Relaxed surfaces of YAl3C3 (P63/mmc)

Miller indices refer to the conventional cell with roughly a = 3.4 Å, c = 17.2 Å. A slab's termination, or an adsorbate's site, needn't be the most stable one. Unless it was free, the lattice is the bulk crystal's, which may come from another functional.

A (0001) slab (6 Al, 6 C and 2 Y atoms), relaxed in r2SCAN with the first 6 atoms held:
14
Lattice="3.4207 0 0 -1.7104 2.9624 0 0 0 30.573" pbc="T T F"
Y 0 0 11.968
C 0 1.975 13.583
Al 1.71 0.987 14.286
C 1.71 0.987 16.287
Al 0 1.975 16.287
Al 1.71 0.987 18.288
Al 1.71 0.987 7.478
C 0 1.975 7.63
Al 0 1.975 9.623
C 1.71 0.987 10.451
C 0 1.975 19.019
Y 0 0 20.566
C 1.71 0.987 22.425
Al 0 1.975 22.858

A (10-10) slab (24 Al, 24 C and 8 Y atoms), relaxed in r2SCAN:
56
Lattice="3.4207 0 0 0 17.2737 0 0 0 28.1373" pbc="T T F"
C 1.71 4.318 7.773
Al 1.71 2.395 7.941
Al 1.71 6.242 7.941
C 0 1.56 8.636
C 0 7.077 8.636
Al 0 4.318 8.674
Y 1.71 8.768 9.551
Y 1.71 17.142 9.551
Al 0 2.278 10.612
Al 0 6.359 10.612
C 0 4.318 10.656
C 0 10.321 10.65
C 0 15.589 10.65
Al 0 12.955 10.771
C 1.71 1.54 11.544
C 1.71 7.097 11.544
Al 1.71 4.318 11.59
Al 1.71 10.951 11.612
C 1.71 12.955 11.637
Al 1.71 14.96 11.612
Y 0 8.67 12.576
Y 0 17.24 12.576
Al 1.71 2.298 13.538
Al 1.71 6.339 13.538
C 1.71 4.318 13.552
C 1.71 10.264 13.618
Al 1.71 12.955 13.626
C 1.71 15.647 13.618
C 0 1.627 14.519
Al 0 4.318 14.511
C 0 7.01 14.519
Al 0 10.935 14.599
C 0 12.955 14.585
Al 0 14.975 14.599
Y 1.71 0.033 15.561
Y 1.71 8.603 15.561
Al 0 2.314 16.525
C 0 4.318 16.5
Al 0 6.323 16.525
Al 0 12.955 16.547
C 0 10.177 16.593
C 0 15.734 16.593
Al 1.71 4.318 17.366
C 1.71 1.684 17.487
C 1.71 6.953 17.487
Al 1.71 10.915 17.525
C 1.71 12.955 17.481
Al 1.71 14.996 17.525
Y 0 0.131 18.586
Y 0 8.506 18.586
C 1.71 10.197 19.501
Al 1.71 12.955 19.463
C 1.71 15.714 19.501
Al 0 11.032 20.196
Al 0 14.879 20.196
C 0 12.955 20.364

A (10-11) slab (24 Al, 24 C and 8 Y atoms), relaxed in r2SCAN with the first 21 atoms held:
56
Lattice="3.4207 0 0 1.7104 17.5259 0 0 0 27.169" pbc="T T F"
C 1.71 0.757 11.424
Al 1.71 3.422 11.881
C 3.421 9.436 11.911
Y 1.71 16.524 12.125
C 1.71 6.087 12.338
Al 3.421 12.101 12.368
C 3.421 14.766 12.825
Al 1.71 9.962 13.003
C 1.71 11.934 13.341
Al 1.71 1.116 13.49
Y 3.421 7.511 13.585
Al 1.71 13.906 13.679
C 1.71 3.088 13.828
Al 1.71 5.06 14.166
C 3.421 0.256 14.344
Al 3.421 2.921 14.801
C 1.71 8.935 14.831
Y 3.421 16.024 15.044
C 3.421 5.586 15.258
Al 1.71 11.6 15.288
C 1.71 14.266 15.745
Al 1.71 2.143 7.956
C 1.71 4.041 8.099
C 3.421 1.246 8.53
Al 1.71 5.887 8.552
Al 3.421 3.918 9.009
Y 3.421 16.947 9.128
C 1.71 10.268 9.303
C 3.421 6.512 9.425
Al 1.71 12.236 9.58
C 1.71 15.426 9.984
Al 3.421 10.451 10.132
C 3.421 12.521 10.433
Y 1.71 8.099 10.453
Al 3.421 1.593 10.594
Al 3.421 14.471 10.703
C 3.421 3.57 10.972
Al 3.421 5.562 11.273
Al 3.421 9.475 15.883
C 3.421 11.441 16.239
Al 3.421 0.555 16.311
Y 1.71 7.003 16.478
Al 3.421 13.418 16.582
C 3.421 2.566 16.838
Al 3.421 4.556 17.143
C 3.421 17.432 17.247
Al 1.71 1.944 17.534
C 3.421 8.448 17.819
Y 1.71 15.576 18.04
C 1.71 5.285 18.218
Al 3.421 10.977 18.163
C 3.421 13.886 18.658
Al 1.71 9.043 18.808
C 1.71 10.972 19.077
Al 1.71 12.882 19.18
Y 3.421 6.402 19.37

A (20-21) slab (42 Al, 42 C and 14 Y atoms), relaxed in r2SCAN with the first 43 atoms held:
98
Lattice="3.4207 0 0 1.7104 34.6743 0 0 0 27.6943" pbc="T T F"
Y 1.71 25.563 11.633
C 3.421 15.265 11.741
Al 1.71 3.881 11.756
C 1.71 6.575 11.987
Al 3.421 19.182 12.077
C 3.421 21.176 12.248
Al 1.71 10.493 12.323
Al 3.421 23.169 12.419
Y 1.71 34.168 12.371
C 1.71 12.486 12.494
Al 1.71 14.48 12.665
C 3.421 27.087 12.755
C 1.71 18.397 13.001
Al 3.421 29.781 12.986
Y 3.421 8.099 13.109
Al 1.71 21.091 13.232
C 3.421 32.475 13.217
C 1.71 23.785 13.463
Al 1.71 1.719 13.553
C 1.71 3.712 13.724
Y 3.421 16.704 13.847
Al 1.71 27.703 13.799
Al 1.71 5.705 13.895
C 1.71 29.697 13.97
Al 1.71 31.69 14.141
C 1.71 9.623 14.231
C 3.421 0.934 14.477
Al 1.71 12.317 14.462
Y 3.421 25.31 14.585
Al 3.421 3.628 14.708
C 1.71 15.011 14.693
C 3.421 6.322 14.939
Al 1.71 18.929 15.029
C 1.71 20.923 15.2
Al 3.421 10.24 15.275
Y 3.421 33.915 15.323
C 3.421 12.233 15.446
Al 1.71 22.916 15.371
Al 3.421 14.226 15.617
C 1.71 26.834 15.707
Al 1.71 29.528 15.938
C 3.421 18.144 15.953
Y 1.71 7.846 16.061
Al 1.71 2.339 7.899
C 1.71 4.267 7.953
Al 1.71 6.13 8.333
C 3.421 1.585 8.593
Al 3.421 4.019 8.84
C 3.421 6.98 9.096
Al 1.71 19.491 9.429
C 1.71 21.414 9.377
Y 3.421 34.374 9.369
Al 1.71 23.307 9.714
Y 1.71 8.484 10.083
C 3.421 18.613 10.059
C 1.71 27.621 10.119
Al 1.71 29.594 10.224
Al 3.421 21.388 10.278
C 1.71 32.963 10.315
C 3.421 23.968 10.55
Al 3.421 1.974 10.651
C 3.421 3.99 10.833
Y 1.71 16.839 10.818
Al 3.421 27.862 10.879
Al 3.421 5.981 10.96
C 3.421 30.027 11.014
Al 3.421 32.003 11.093
C 3.421 10.047 11.324
C 1.71 1.22 11.537
Al 3.421 12.326 11.623
Al 3.421 21.079 16.078
C 1.71 32.315 16.266
Al 3.421 1.392 16.418
C 3.421 23.385 16.427
Al 3.421 27.436 16.715
C 3.421 3.437 16.759
Y 1.71 16.599 16.842
Al 3.421 5.441 16.898
C 3.421 29.47 16.883
Al 3.421 31.473 17.106
C 3.421 9.279 17.274
C 1.71 0.829 17.414
Al 3.421 12.207 17.43
Al 1.71 2.887 17.513
Y 1.71 24.923 17.588
C 3.421 14.72 17.659
C 1.71 6.238 17.917
Al 1.71 10.126 18.075
C 1.71 12.017 18.324
Al 1.71 13.959 18.332
Y 1.71 33.729 18.366
C 3.421 26.546 18.638
Al 3.421 29.239 18.844
Y 3.421 7.438 18.963
C 3.421 32.053 19.15
Al 1.71 27.292 19.416
C 1.71 29.197 19.749
Al 1.71 31.122 19.759
